Relaxed structures from a DFT study of these cases:
- Sn on Zn's site with added H near the interface of amorphous Al2O3 on amorphous InGaZn4O7
- Sn on Zn's site near the interface of amorphous Al2O3 on amorphous InGaZn4O7

They can include metastable forms and reference structures, such as a clean host or a free molecule. Learned potentials proposed many of the starting structures, and made any amorphous part.

A periodic cell (Al52Ga11HIn11O155SnZn43, charge +3), relaxed in r2SCAN:
274
Lattice="11 0 0 0 11 0 0 0 25.5228" pbc="T T T"
Al 3.624 1.346 0.009
Zn 3.581 4.355 0.016
O 2.201 0.297 0.07
Zn 0.547 1.296 0.106
O 5.517 3.872 0.118
Zn 2.428 6.826 0.159
O 8.565 7.764 0.203
Al 10.675 4.573 0.336
Zn 10.55 7.897 0.415
Zn 5.1 8.64 0.377
Ga 6.646 0.508 0.513
In 7.567 5.846 0.608
O 7.002 9.74 0.624
O 3.216 8.768 0.765
Zn 8.645 2.342 1.386
O 3.014 5.571 1.442
O 6.016 7.185 1.446
O 3.972 1.896 1.679
O 10.434 1.563 1.797
O 7.755 3.996 2.043
O 6.834 1.4 2.146
In 5.703 3.214 2.147
O 10.814 4.449 2.147
O 0.808 7.607 2.136
In 7.72 8.447 2.144
Zn 4.484 6.467 2.371
Zn 1.317 5.723 2.474
Zn 2.351 8.809 2.542
O 8.699 6.63 2.634
Zn 10.681 10.878 2.669
Ga 3.043 0.916 2.936
O 9.508 9.381 2.972
O 1.678 10.632 2.972
Zn 0.351 2.755 3.143
O 4.941 4.802 3.323
Zn 10.428 7.662 3.516
In 8.949 4.81 3.605
O 3.791 7.848 3.63
O 6.927 9.538 3.738
Zn 6.357 0.502 3.788
O 2.17 2.357 3.821
O 4.407 10.934 3.765
O 1.886 5.406 4.385
Zn 5.178 8.985 4.444
In 3.418 3.864 4.641
Ga 8.71 10.027 4.613
O 10.345 0.208 4.735
O 5.242 2.433 4.712
O 10.182 3.341 4.734
Zn 5.772 5.82 4.814
O 0.944 8.423 4.873
Zn 1.088 10.388 4.93
Zn 2.543 7.198 4.979
O 9.94 6.312 5.067
O 7.75 0.504 5.254
O 7.572 4.963 5.276
Zn 4.242 0.874 5.462
O 6.472 7.422 5.576
Zn 9.5 1.67 5.807
In 0.364 4.814 5.759
Ga 8.228 6.877 5.925
O 9.002 8.708 5.878
O 4.602 4.825 6.046
O 2.475 0.222 6.137
In 6.465 3.356 6.195
O 4.728 9.587 6.307
In 10.831 7.999 6.612
O 1.841 3.567 6.655
O 2.987 7.558 6.831
Zn 1.497 1.651 6.966
H 5.174 10.919 7.052
Zn 7.326 0.269 7.173
O 5.308 0.919 7.151
O 7.986 2.179 7.227
Zn 5.889 8.32 7.28
Sn 2.934 9.504 7.288
O 0.474 6.148 7.44
O 10.678 1.489 7.547
O 0.914 9.494 7.604
O 8.683 6.903 7.775
Zn 4.636 5.306 7.899
O 6.148 4.065 8.159
Zn 2.188 6.657 8.327
O 6.933 9.734 8.318
Ga 1.994 3.788 8.533
O 5.617 6.861 8.513
Zn 9.8 2.823 8.656
Zn 0.125 10.914 8.7
Zn 4.211 1.212 8.767
Zn 7.285 5.68 8.847
O 2.512 2.046 8.864
O 3.777 10.252 8.93
Zn 7.021 2.582 8.994
Zn 10.158 5.716 8.952
O 3.125 5.091 9.12
O 8.725 4.411 9.289
In 8.448 8.533 9.28
O 0.387 3.997 9.391
O 9.587 10.212 9.674
O 2.323 7.763 9.831
O 5.729 1.385 9.963
O 8.611 2.056 10.121
Zn 5.752 10.245 10.145
O 10.382 7.193 10.201
O 1.192 10.984 10.329
O 7.526 7.075 10.431
Zn 5.525 7.272 10.409
Ga 8.611 0.382 10.848
In 2.836 9.578 10.8
Ga 1.025 7.283 11.039
In 2.148 1.702 11.066
Ga 8.435 3.691 11.175
O 4.791 8.862 11.228
O 6.594 3.903 11.291
Zn 3.455 5.115 11.26
O 7.304 10.219 11.264
Ga 5.398 2.475 11.437
O 3.698 3.186 11.414
Zn 0.421 4.41 11.377
Zn 10.804 10.027 11.507
O 3.579 0.321 11.768
O 9.616 4.974 11.809
Zn 8.946 6.954 11.793
O 4.943 6.148 11.936
O 1.687 5.792 11.997
O 1.195 8.804 12.057
O 0.691 2.681 12.151
O 9.755 0.441 12.257
O 9.433 8.666 12.625
Zn 6.458 5.301 12.78
O 8.443 2.675 12.885
Zn 4.767 7.839 13.014
O 5.677 1.602 13.113
Zn 7.779 9.589 13.057
Ga 10.177 2.023 13.189
Al 4.163 0.524 13.408
O 8.006 6.235 13.591
Zn 0.002 8.578 13.739
Zn 9.676 5.285 13.804
O 3.017 7.539 13.852
Al 2.002 6.085 14.038
Ga 7.115 2.428 14.138
Zn 4.315 3.276 14.123
O 6.369 8.334 14.091
O 3.2 1.682 14.193
Zn 1.575 2.701 14.175
O 2.719 4.437 14.194
O 0.207 6.659 14.199
O 6.177 4.076 14.322
O 4.244 9.979 14.318
O 0.247 1.233 14.4
O 10.498 3.704 14.393
O 7.216 10.66 14.589
O 1.251 9.621 14.826
Al 2.87 8.915 14.943
Al 7.586 7.314 14.977
Al 5.802 9.774 15.263
Al 0.377 10.993 15.558
O 7.816 1.898 15.759
O 9.093 7.811 15.807
O 9.717 10.411 15.936
Al 8.141 0.188 15.975
O 4.336 5.696 15.995
O 1.796 6.008 15.953
Al 0.157 6.719 16.045
Al 10.746 3.764 16.121
Al 2.939 4.46 16.147
Al 5.895 4.787 16.07
O 4.586 3.242 16.152
O 1.49 3.255 16.246
O 6.814 6.381 16.22
O 5.332 0.162 16.544
O 10.093 5.406 16.57
O 3.204 8.411 16.584
O 6.424 8.912 16.691
O 7.393 4.152 16.98
Al 9.737 8.964 16.971
O 0.904 0.532 17.063
Al 4.838 1.784 17.118
O 0.341 8.195 17.061
O 9.845 2.851 17.254
Al 3.536 6.503 17.419
Al 1.611 1.996 17.534
Al 7.955 2.523 17.544
Al 8.552 5.356 17.549
O 7.744 0.05 17.722
Al 6.436 7.466 17.799
Al 1.932 8.656 17.826
O 3.282 1.539 17.936
O 3.06 4.741 17.922
Al 6.094 10.255 17.976
O 6.161 2.34 18.21
O 5.046 6.545 18.431
O 7.8 6.608 18.56
O 2.434 7.204 18.624
O 9.471 9.434 18.667
O 2.22 10.04 18.837
O 1.089 2.944 18.924
O 8.776 1.913 19.124
Al 10.195 3.073 19.115
O 9.179 4.58 19.1
O 5.975 8.824 19.067
Al 8.944 0.149 19.249
Al 3.328 0.347 19.248
O 5.09 0.138 19.314
Al 2.502 4.186 19.472
Al 5.741 3.105 19.727
O 3.935 3.115 20.104
O 6.46 4.697 20.065
O 1.137 5.298 20.064
Al 5.196 5.936 20.086
O 0.725 8.41 20.143
Al 9.997 8.509 20.067
Al 8.188 5.627 20.155
O 10.676 0.252 20.27
Al 2.016 6.965 20.327
Al 1.187 10.142 20.416
O 9.334 6.999 20.48
O 3.57 5.593 20.642
Al 5.032 8.655 20.565
O 7.754 10.803 20.564
Al 6.102 0.347 20.843
O 2.45 0.43 20.793
O 10.533 3.035 20.959
O 3.3 8.353 20.975
O 5.896 2.066 21.154
O 5.845 7.171 21.198
Al 0.569 4.373 21.419
Al 10.738 1.428 21.673
O 9.525 9.19 21.663
O 5.296 9.996 21.663
Al 4.248 2.63 21.844
O 8.367 5.552 22.036
O 2.176 3.773 22.069
O 1.819 6.641 22.142
Al 9.018 7.303 22.199
Al 8.398 10.484 22.236
O 0.967 10.051 22.366
O 9.235 1.126 22.538
Al 3.283 5.353 22.5
Al 2.354 0.311 22.577
Al 2.95 8.095 22.734
O 3.955 1.157 22.8
O 4.704 4.092 22.806
O 6.839 0.319 23.026
O 1.058 1.597 22.965
O 10.797 4.817 22.977
O 7.628 7.945 23.023
Al 5.962 7.243 23.081
O 4.192 6.859 23.183
Al 8.968 4.57 23.326
O 10.41 7.498 23.315
O 7.561 3.378 23.394
Al 10.613 9.32 23.375
Al 5.078 10.575 23.387
O 3.261 9.855 23.512
Al 7.899 1.659 23.556
Al 0.787 6.365 23.647
Al 1.622 3.261 23.765
O 8.966 9.957 23.917
Al 6.05 4.226 23.952
O 2.301 5.122 24.115
O 5.768 8.884 24.114
O 6.512 5.892 24.21
O 1.901 7.888 24.21
Al 7.705 8.899 24.566
O 2.987 2.727 24.758
Al 2.124 9.561 25.024
O 5.056 0.411 25.101
O 0.379 3.153 25.103
O 9.071 4.738 25.119
O 0.296 9.575 25.108
O 8.008 1.492 25.296
O 0.372 6.134 25.453

A periodic cell (Al52Ga11HIn11O155SnZn43, net moment 1 μB), relaxed in r2SCAN:
274
Lattice="11 0 0 0 11 0 0 0 25.5228" pbc="T T T"
Zn 0.527 1.338 0.127
Zn 3.531 4.324 0.117
O 5.48 3.877 0.157
Zn 2.34 6.818 0.176
O 8.536 7.713 0.176
Al 10.62 4.585 0.332
Zn 5.02 8.615 0.342
Ga 6.608 0.443 0.473
Zn 10.482 7.89 0.586
O 6.962 9.679 0.565
In 7.446 5.756 0.661
O 3.126 8.774 0.749
Zn 8.593 2.234 1.37
O 5.857 7.183 1.376
O 2.897 5.569 1.454
O 3.913 1.833 1.648
O 10.403 1.527 1.751
O 7.702 3.84 2.008
O 6.82 1.292 2.084
O 10.77 4.425 2.118
In 7.663 8.363 2.11
In 5.663 3.118 2.27
O 0.691 7.606 2.283
Zn 4.391 6.457 2.395
O 8.317 6.431 2.526
Zn 1.223 5.72 2.563
Zn 2.297 8.792 2.552
Zn 10.614 10.831 2.611
O 9.462 9.333 2.855
O 1.609 10.613 2.934
Ga 3.007 0.891 2.965
Zn 0.296 2.714 3.153
O 4.806 4.782 3.295
In 8.917 4.686 3.532
O 3.678 7.839 3.638
O 6.868 9.529 3.632
O 4.346 10.884 3.745
Zn 6.3 0.493 3.755
O 2.121 2.332 3.795
Zn 10.472 7.805 3.856
O 5.383 2.378 4.434
O 1.863 5.412 4.429
Zn 5.163 8.903 4.369
Ga 8.609 9.973 4.532
O 10.232 0.147 4.699
O 10.181 3.245 4.716
In 3.342 3.825 4.668
Zn 5.722 5.689 4.772
O 9.91 6.113 4.825
Zn 1.024 10.426 4.895
Zn 2.468 7.19 5.066
O 7.501 4.859 5.159
O 0.93 8.486 5.185
O 7.637 0.384 5.31
O 6.4 7.339 5.442
O 9.048 8.435 5.439
Zn 4.377 0.821 5.483
Ga 8.212 6.692 5.729
Zn 9.447 1.59 5.849
In 0.288 4.818 5.774
O 2.493 0.257 6.026
O 4.636 4.635 6.072
In 6.461 3.224 6.187
O 4.872 9.686 6.195
O 1.824 3.562 6.648
O 3.243 7.57 6.832
Zn 1.495 1.649 6.889
Zn 6.681 10.852 6.898
O 5.419 1.403 7.03
In 10.676 8.296 6.993
Sn 3.047 9.556 7.089
O 8.221 2.402 7.162
Zn 5.797 8.043 7.171
O 0.517 6.248 7.391
O 8.534 6.577 7.546
O 10.753 1.421 7.59
Zn 4.648 5.139 7.939
O 1.249 9.531 7.905
O 6.174 3.958 8.23
O 6.727 9.52 8.247
Zn 2.232 6.74 8.28
Zn 9.77 2.863 8.538
Ga 1.972 3.775 8.516
Zn 4.364 1.451 8.601
O 5.57 6.731 8.556
Zn 7.28 5.605 8.743
H 4.956 9.937 8.702
Zn 7.123 2.399 8.846
Zn 10.171 5.745 8.827
In 8.566 8.605 8.849
O 4.026 10.283 8.806
Zn 0.164 10.922 8.784
O 2.614 2.078 8.936
O 3.091 5.086 9.12
O 8.773 4.47 9.35
O 0.384 3.962 9.387
O 9.614 10.264 9.831
O 2.543 7.65 9.924
O 5.737 1.456 10.013
O 8.639 2.084 10.132
O 10.587 7.033 10.239
O 7.679 7.292 10.272
O 1.324 0.01 10.407
Zn 5.716 7.414 10.369
In 2.855 9.565 10.728
Ga 8.685 0.452 10.947
Zn 5.593 10.644 10.928
In 2.256 1.763 11.082
Ga 8.488 3.745 11.118
Ga 1.176 7.221 11.072
Zn 3.538 5.221 11.152
Zn 0.433 4.446 11.327
O 4.81 8.9 11.263
Ga 5.478 2.621 11.43
O 6.672 4.001 11.367
O 3.768 3.28 11.547
Zn 10.826 9.978 11.474
Zn 9.059 7.024 11.598
O 7.304 10.514 11.596
O 3.748 0.319 11.752
O 9.648 5.005 11.85
O 5.03 6.222 11.893
O 1.259 8.787 12.045
O 1.777 5.758 12.092
O 0.766 2.727 12.182
O 9.895 0.453 12.322
O 9.504 8.646 12.653
Zn 6.524 5.386 12.788
O 8.49 2.683 12.892
Zn 4.783 7.842 12.998
O 5.688 1.688 13.15
Ga 10.229 2.063 13.188
Zn 7.914 9.584 13.157
Al 4.197 0.581 13.44
O 8.028 6.293 13.625
Zn 0.089 8.586 13.723
Zn 9.707 5.381 13.784
O 3.056 7.566 13.897
Zn 4.327 3.311 14.039
Al 2.057 6.096 14.039
O 3.161 1.712 14.143
Ga 7.161 2.491 14.136
O 6.35 8.348 14.129
Zn 1.572 2.788 14.162
O 6.202 4.124 14.336
O 2.753 4.46 14.271
O 0.284 6.693 14.275
O 4.258 10.035 14.339
O 10.537 3.811 14.403
O 0.215 1.367 14.527
O 7.239 10.645 14.652
O 1.282 9.694 14.811
Al 2.891 8.967 14.95
Al 7.575 7.336 14.995
Al 5.808 9.78 15.279
Al 0.392 0.04 15.569
O 7.813 1.921 15.78
O 9.033 7.87 15.852
Al 8.156 0.218 16.002
O 4.37 5.693 16.036
O 1.887 6.042 16.042
O 9.74 10.454 15.961
O 4.578 3.227 16.126
Al 10.756 3.792 16.126
Al 5.917 4.8 16.06
Al 0.247 6.716 16.101
Al 2.995 4.425 16.175
O 1.497 3.281 16.284
O 6.837 6.392 16.258
O 5.324 0.18 16.562
O 10.125 5.45 16.621
O 3.201 8.469 16.596
O 6.349 8.912 16.724
O 7.402 4.173 16.977
Al 9.745 8.993 16.969
O 0.933 0.523 17.092
Al 4.833 1.794 17.121
O 0.352 8.232 17.054
O 9.853 2.874 17.255
Al 3.485 6.494 17.408
Al 1.608 2.008 17.549
Al 7.958 2.56 17.546
Al 8.534 5.41 17.538
O 7.734 0.031 17.733
Al 6.399 7.48 17.822
Al 1.939 8.693 17.833
O 3.28 1.553 17.953
O 3.088 4.715 17.96
Al 6.072 10.266 17.996
O 6.156 2.361 18.208
O 4.992 6.588 18.452
O 7.756 6.616 18.593
O 2.389 7.21 18.615
O 9.473 9.437 18.669
O 1.079 2.937 18.948
O 2.224 10.05 18.873
O 8.773 1.913 19.106
Al 10.184 3.087 19.113
O 9.14 4.579 19.087
O 5.97 8.841 19.097
Al 8.929 0.149 19.25
O 5.081 0.165 19.335
Al 3.318 0.373 19.284
Al 2.488 4.184 19.51
Al 5.711 3.093 19.732
O 1.093 5.302 20.047
O 3.909 3.079 20.127
O 6.416 4.689 20.05
Al 5.152 5.925 20.081
Al 9.978 8.495 20.062
Al 8.155 5.62 20.153
O 0.705 8.422 20.153
O 10.654 0.265 20.271
Al 1.978 6.964 20.322
Al 1.155 10.153 20.438
O 9.345 6.968 20.467
O 3.53 5.562 20.635
Al 5 8.634 20.563
O 7.736 10.805 20.551
O 2.417 0.429 20.822
Al 6.092 0.339 20.89
O 10.493 3.051 20.954
O 3.27 8.32 20.966
O 5.89 2.069 21.163
O 5.809 7.151 21.193
Al 0.515 4.404 21.423
O 9.473 9.174 21.631
O 5.243 9.979 21.646
Al 10.708 1.446 21.676
Al 4.246 2.607 21.86
O 8.312 5.551 22.014
O 2.117 3.794 22.055
O 1.776 6.625 22.13
Al 8.986 7.301 22.179
Al 8.38 10.472 22.225
O 0.899 10.07 22.393
O 9.196 1.126 22.517
Al 3.233 5.333 22.511
Al 2.305 0.315 22.613
Al 2.922 8.067 22.729
O 3.925 1.141 22.799
O 4.659 4.075 22.809
O 1.026 1.623 22.947
O 6.795 0.309 22.955
O 10.725 4.844 22.964
O 7.59 7.927 23.005
Al 5.927 7.215 23.08
O 4.154 6.827 23.164
Al 8.89 4.592 23.338
O 10.375 7.496 23.277
O 7.497 3.375 23.382
Al 10.575 9.296 23.421
Al 5.028 10.524 23.377
Al 7.845 1.656 23.52
O 3.218 9.822 23.476
Al 0.735 6.368 23.654
Al 1.601 3.282 23.77
O 8.925 9.938 23.896
Al 5.984 4.207 23.987
O 2.246 5.115 24.115
O 5.705 8.854 24.071
O 6.48 5.867 24.189
O 1.863 7.87 24.187
Al 7.688 8.848 24.567
O 2.977 2.735 24.745
Al 2.058 9.539 25.004
O 5.01 0.369 25.062
O 0.351 3.18 25.082
O 9.016 4.735 25.111
O 0.243 9.512 25.14
O 7.96 1.435 25.237
O 2.14 0.304 25.438
Al 3.588 1.324 25.504
O 0.313 6.16 25.458

A periodic cell (Al52Ga11HIn11O155SnZn43, net moment 1 μB), relaxed in r2SCAN:
274
Lattice="11 0 0 0 11 0 0 0 25.5228" pbc="T T T"
Al 3.603 1.324 0.031
Zn 0.543 1.325 0.129
Zn 3.543 4.37 0.06
O 8.531 7.708 0.15
O 5.488 3.872 0.156
Al 10.655 4.566 0.345
Zn 2.224 6.908 0.339
Zn 5.056 8.595 0.352
Ga 6.618 0.461 0.508
Zn 10.483 7.896 0.497
O 6.966 9.69 0.548
In 7.526 5.775 0.657
O 3.173 8.798 0.774
Zn 8.598 2.257 1.393
O 2.927 5.564 1.449
O 5.949 7.16 1.414
O 3.949 1.807 1.699
O 10.418 1.541 1.753
O 7.734 3.935 2.01
O 6.852 1.32 2.113
O 10.814 4.421 2.14
In 7.697 8.401 2.083
O 0.789 7.57 2.157
In 5.692 3.158 2.262
Zn 4.414 6.46 2.375
Zn 1.292 5.679 2.616
O 8.622 6.547 2.576
Zn 2.328 8.813 2.589
Zn 10.686 10.855 2.638
O 9.486 9.387 2.757
Ga 3.057 0.9 3.049
O 1.663 10.622 2.98
Zn 0.317 2.693 3.146
O 4.828 4.821 3.309
In 8.96 4.702 3.575
Zn 10.328 7.67 3.561
O 3.729 7.835 3.637
O 6.886 9.572 3.584
O 2.131 2.337 3.825
Zn 6.269 0.593 3.853
O 4.364 10.913 3.881
Zn 5.291 8.815 4.336
O 5.479 2.469 4.368
O 1.929 5.389 4.467
Ga 8.637 9.98 4.48
O 10.273 0.098 4.688
O 10.162 3.192 4.711
In 3.412 3.77 4.662
Zn 5.69 5.689 4.822
O 0.861 8.378 4.927
Zn 1.047 10.329 4.946
O 9.997 6.07 4.987
Zn 2.486 7.231 5.055
O 7.52 4.887 5.192
O 8.967 8.327 5.214
O 7.696 0.379 5.287
O 6.344 7.328 5.543
Ga 8.116 6.686 5.73
Zn 4.277 0.342 5.766
Zn 9.482 1.545 5.84
In 0.369 4.676 5.775
O 4.624 4.618 6.104
O 2.361 0.101 6.199
In 6.408 3.167 6.179
O 4.854 9.457 6.184
H 4.085 8.837 6.347
In 10.608 7.827 6.539
O 1.892 3.506 6.675
O 3.017 7.842 6.845
O 5.35 1.349 6.992
Zn 1.526 1.608 7.023
Zn 7.087 0.257 7.148
O 8.05 2.116 7.244
Zn 5.959 8.29 7.332
O 0.584 6.122 7.433
O 8.653 6.834 7.545
O 10.701 1.483 7.585
O 10.065 9.388 7.695
Sn 2.244 9.581 7.831
Zn 4.748 5.191 7.942
O 6.328 4.1 8.145
Zn 2.356 6.67 8.238
O 6.894 9.747 8.383
Ga 2.051 3.79 8.531
O 5.621 6.825 8.517
Zn 4.297 1.164 8.595
Zn 9.762 2.821 8.61
Zn 7.405 5.723 8.728
Zn 10.847 10.848 8.723
O 2.611 2.067 8.901
Zn 10.324 5.674 8.946
Zn 7.048 2.529 8.958
In 8.656 8.624 9.033
O 3.858 10.264 8.95
O 3.183 5.108 9.131
O 8.835 4.466 9.299
O 0.482 3.968 9.464
O 2.352 7.841 9.773
O 5.721 1.437 9.94
O 9.461 10.302 10.043
Zn 5.844 10.248 10.123
O 8.631 2.112 10.188
O 10.468 7.172 10.188
O 7.645 7.239 10.286
O 1.183 10.988 10.285
Zn 5.648 7.315 10.385
In 2.917 9.636 10.857
In 2.144 1.736 10.991
Ga 1.092 7.322 11.012
Ga 8.534 0.516 11.1
Ga 8.467 3.765 11.14
Zn 3.516 5.141 11.228
O 6.622 3.937 11.322
O 4.846 8.868 11.251
Ga 5.421 2.498 11.414
Zn 0.47 4.435 11.408
O 3.721 3.219 11.519
Zn 10.812 10.114 11.533
O 7.066 10.6 11.582
Zn 8.998 7.032 11.677
O 9.656 5.027 11.818
O 3.515 0.38 11.862
O 4.997 6.186 11.915
O 1.748 5.842 12.017
O 1.213 8.841 12.049
O 0.754 2.704 12.22
O 9.781 0.484 12.449
O 9.411 8.668 12.684
Zn 6.491 5.322 12.777
O 8.461 2.738 12.91
Zn 4.789 7.856 12.997
Zn 7.762 9.595 13.076
O 5.649 1.702 13.165
Ga 10.203 2.108 13.261
Al 4.171 0.576 13.462
O 8.005 6.277 13.591
Zn 0.021 8.613 13.717
Zn 9.686 5.372 13.779
O 3.043 7.572 13.87
Al 2.035 6.113 14.024
Ga 7.132 2.484 14.143
Zn 4.339 3.3 14.08
O 6.353 8.345 14.127
Zn 1.642 2.709 14.161
O 2.745 4.463 14.219
O 0.248 6.702 14.23
O 6.199 4.128 14.348
O 4.252 10.009 14.339
O 3.243 1.683 14.361
O 10.5 3.801 14.4
O 0.243 1.364 14.543
O 7.213 10.659 14.642
O 1.261 9.677 14.819
Al 2.878 8.957 14.944
Al 7.586 7.331 14.977
Al 5.798 9.783 15.284
Al 0.389 0.032 15.584
O 7.821 1.92 15.773
O 9.066 7.842 15.835
Al 8.149 0.21 15.989
O 4.354 5.724 16.011
O 1.843 6.037 15.984
O 9.733 10.444 15.957
Al 10.767 3.792 16.118
Al 5.905 4.81 16.074
Al 0.205 6.732 16.063
O 4.607 3.28 16.166
Al 2.974 4.461 16.153
O 6.837 6.398 16.242
O 1.505 3.286 16.265
O 5.323 0.176 16.568
O 10.123 5.442 16.604
O 3.195 8.448 16.589
O 6.374 8.917 16.72
O 7.404 4.176 16.984
Al 9.742 8.985 16.968
O 0.921 0.526 17.108
Al 4.836 1.803 17.106
O 0.35 8.224 17.057
O 9.86 2.878 17.249
Al 3.512 6.514 17.411
Al 1.619 2.012 17.535
Al 7.964 2.555 17.54
Al 8.552 5.394 17.543
O 7.742 0.034 17.728
Al 6.423 7.48 17.814
Al 1.935 8.682 17.835
O 3.288 1.554 17.943
O 3.072 4.745 17.937
Al 6.082 10.27 17.997
O 6.169 2.348 18.203
O 5.023 6.57 18.439
O 7.781 6.616 18.581
O 2.414 7.213 18.621
O 9.473 9.433 18.667
O 1.094 2.949 18.931
O 2.238 10.046 18.862
O 8.784 1.914 19.102
Al 10.199 3.082 19.108
O 9.165 4.581 19.091
O 5.974 8.836 19.09
Al 8.939 0.149 19.245
O 5.09 0.158 19.339
Al 3.329 0.371 19.27
Al 2.505 4.194 19.491
Al 5.734 3.09 19.725
O 6.443 4.688 20.048
O 3.932 3.092 20.105
O 1.117 5.302 20.058
Al 5.177 5.923 20.076
O 0.721 8.419 20.141
Al 9.993 8.499 20.061
Al 8.175 5.621 20.154
O 10.665 0.258 20.265
Al 2.003 6.965 20.329
Al 1.174 10.151 20.428
O 9.35 6.977 20.468
O 3.553 5.566 20.628
Al 5.019 8.636 20.569
O 7.748 10.804 20.552
O 2.43 0.436 20.806
Al 6.103 0.341 20.89
O 10.519 3.035 20.946
O 3.29 8.323 20.977
O 5.902 2.07 21.158
O 5.835 7.149 21.184
Al 0.549 4.378 21.42
O 9.505 9.179 21.638
Al 10.728 1.433 21.675
O 5.269 9.977 21.656
Al 4.249 2.615 21.847
O 2.159 3.764 22.042
O 8.344 5.542 22.018
O 1.808 6.628 22.136
Al 9.014 7.29 22.186
Al 8.396 10.473 22.224
O 0.929 10.066 22.372
O 9.217 1.122 22.524
Al 3.262 5.325 22.507
Al 2.331 0.312 22.599
Al 2.953 8.055 22.748
O 3.946 1.138 22.78
O 4.687 4.072 22.808
O 1.047 1.612 22.948
O 6.816 0.308 22.968
O 10.759 4.824 22.956
O 7.61 7.929 22.988
Al 5.953 7.202 23.073
O 4.188 6.811 23.155
Al 8.929 4.574 23.335
O 10.413 7.488 23.275
O 7.527 3.369 23.387
Al 10.598 9.297 23.39
Al 5.046 10.538 23.385
Al 7.869 1.649 23.539
O 3.238 9.824 23.484
Al 0.784 6.35 23.659
Al 1.632 3.266 23.772
O 8.944 9.933 23.894
Al 6.012 4.202 23.992
O 2.26 5.086 24.095
O 5.723 8.842 24.073
O 6.513 5.863 24.194
O 1.911 7.849 24.22
Al 7.684 8.861 24.544
O 2.999 2.723 24.765
Al 2.095 9.542 25.009
O 5.027 0.383 25.074
O 0.376 3.166 25.085
O 9.053 4.717 25.114
O 0.273 9.515 25.106
O 7.976 1.444 25.259
O 0.315 6.14 25.438
O 2.159 0.298 25.471
